Relaxed structures from a DFT study of gaseous AlMe2(OSiMe3); name: dimethyl(trimethylsiloxo)aluminium

They can include metastable forms and fragments. An ion may have rearranged or come apart. Learned potentials proposed many of the starting structures.

The neutral form of AlMe2(OSiMe3) (1 Al, 5 C, 15 H, 1 O and 1 Si atoms, singlet), relaxed in ωB97X-D3(BJ):
23
pbc="F F F"
Al -1.497 -0.181 1.162
C -3.358 -0.738 1.044
H -3.887 -0.688 2.01
H -3.909 -0.108 0.325
H -3.435 -1.774 0.67
C -0.615 0.441 2.785
H -1.249 0.356 3.682
H -0.32 1.501 2.686
H 0.317 -0.12 2.973
C 2.184 0.32 0.268
Si 0.849 0.017 -1.01
C 0.702 1.51 -2.126
C 1.28 -1.492 -2.023
O -0.588 -0.236 -0.266
H 2.296 -0.547 0.939
H 3.159 0.5 -0.214
H 1.949 1.199 0.89
H -0.089 1.361 -2.878
H 1.647 1.7 -2.66
H 0.453 2.415 -1.548
H 2.238 -1.355 -2.551
H 0.502 -1.695 -2.776
H 1.372 -2.385 -1.384

The cation of AlMe2(OSiMe3) (1 Al, 5 C, 15 H, 1 O and 1 Si atoms, charge +1, doublet), relaxed in ωB97X-D3(BJ):
23
pbc="F F F"
Al -1.561 -0.309 0.937
C -3.37 -0.919 1.224
H -4.004 -0.096 1.587
H -3.745 -1.281 0.253
H -3.384 -1.739 1.958
C -0.926 0.497 2.891
H -1.695 0.211 3.616
H -0.9 1.546 2.561
H 0.031 -0.045 2.906
C 2.457 0.377 0.134
Si 1.056 0.098 -1.057
C 0.74 1.582 -2.125
C 1.278 -1.455 -2.046
O -0.331 -0.123 -0.108
H 2.606 -0.489 0.799
H 3.397 0.528 -0.419
H 2.296 1.274 0.754
H -0.128 1.427 -2.784
H 1.614 1.774 -2.768
H 0.566 2.489 -1.525
H 2.172 -1.369 -2.685
H 0.416 -1.641 -2.705
H 1.417 -2.336 -1.399

The anion of AlMe2(OSiMe3) (1 Al, 5 C, 15 H, 1 O and 1 Si atoms, charge -1, doublet), relaxed in ωB97X-D3(BJ):
23
pbc="F F F"
Al -1.641 -0.934 -0.814
C -0.279 -2.39 -1.087
H -0.743 -3.299 -1.511
H 0.498 -2.05 -1.803
H 0.235 -2.688 -0.156
C -2.46 -0.359 -2.547
H -1.667 0.006 -3.23
H -3.189 0.462 -2.417
H -2.982 -1.191 -3.054
C 2.06 0.471 -0.042
Si 0.431 0.766 0.86
C 0.447 -0.302 2.41
C 0.412 2.569 1.413
O -0.836 0.472 -0.08
H 2.118 1.092 -0.951
H 2.927 0.712 0.597
H 2.137 -0.584 -0.351
H -0.474 -0.147 2.995
H 0.49 -1.369 2.14
H 1.313 -0.07 3.054
H 1.277 2.806 2.057
H 0.438 3.241 0.539
H -0.51 2.787 1.977
